Relaxed crystal structures

TiNi4Al3 (R-3m), relaxed in r2SCAN:
{"group": "R-3m", "cell": {"a": 4.092, "c": 20.083}, "sites": [["Al", "3a", 0, 0, 0], ["Al", "6c", 0, 0, 0.2513], ["Ti", "3b", 0, 0, 0.5], ["Ni", "6c", 0, 0, 0.1258], ["Ni", "6c", 0, 0, 0.375]]}

ScHf2TiC4 (R-3m), relaxed in r2SCAN:
{"group": "R-3m", "cell": {"a": 3.234, "c": 31.694}, "sites": [["Sc", "3a", 0, 0, 0], ["Hf", "6c", 0, 0, 0.2486], ["Ti", "3b", 0, 0, 0.5], ["C", "6c", 0, 0, 0.1284], ["C", "6c", 0, 0, 0.3779]]}

ScTi2TaC4 (R-3m), relaxed in r2SCAN:
{"group": "R-3m", "cell": {"a": 3.14, "c": 30.852}, "sites": [["Sc", "3a", 0, 0, 0], ["Ti", "6c", 0, 0, 0.2503], ["Ta", "3b", 0, 0, 0.5], ["C", "6c", 0, 0, 0.1259], ["C", "6c", 0, 0, 0.3796]]}

TiNi4Ga3 (R-3m), relaxed in r2SCAN:
{"group": "R-3m", "cell": {"a": 4.102, "c": 20.104}, "sites": [["Ga", "3a", 0, 0, 0], ["Ga", "6c", 0, 0, 0.2477], ["Ti", "3b", 0, 0, 0.5], ["Ni", "6c", 0, 0, 0.1238], ["Ni", "6c", 0, 0, 0.3739]]}

Zr3TiC2N2 (R-3m), relaxed in r2SCAN:
{"group": "R-3m", "cell": {"a": 3.233, "c": 31.51}, "sites": [["Zr", "3a", 0, 0, 0], ["Zr", "6c", 0, 0, 0.2467], ["Ti", "3b", 0, 0, 0.5], ["C", "6c", 0, 0, 0.1276], ["N", "6c", 0, 0, 0.3746]]}

Hf3TiC2N2 (R-3m), relaxed in r2SCAN:
{"group": "R-3m", "cell": {"a": 3.2, "c": 31.184}, "sites": [["Hf", "3a", 0, 0, 0], ["Hf", "6c", 0, 0, 0.2466], ["Ti", "3b", 0, 0, 0.5], ["C", "6c", 0, 0, 0.1267], ["N", "6c", 0, 0, 0.3743]]}

Zr3TiC4 (C2/m), relaxed in r2SCAN:
{"group": "C2/m", "cell": {"a": 10.838, "b": 3.275, "c": 5.666, "beta": 99.98}, "sites": [["Ti", "2a", 0, 0, 0], ["Zr", "2d", 0, 0.5, 0.5], ["Zr", "4i", 0.2499, 0, 0.7527], ["C", "4i", 0.1229, 0, 0.3664], ["C", "4i", 0.3801, 0, 0.1191]]}

Zr3TiC4 (R-3m), relaxed in r2SCAN:
{"group": "R-3m", "cell": {"a": 3.274, "c": 63.865}, "sites": [["Ti", "6c", 0, 0, 0.3144], ["Zr", "6c", 0, 0, 0.0593], ["Zr", "6c", 0, 0, 0.4356], ["Zr", "6c", 0, 0, 0.1881], ["C", "3a", 0, 0, 0], ["C", "3b", 0, 0, 0.5], ["C", "6c", 0, 0, 0.3712], ["C", "6c", 0, 0, 0.2526], ["C", "6c", 0, 0, 0.1237]]}
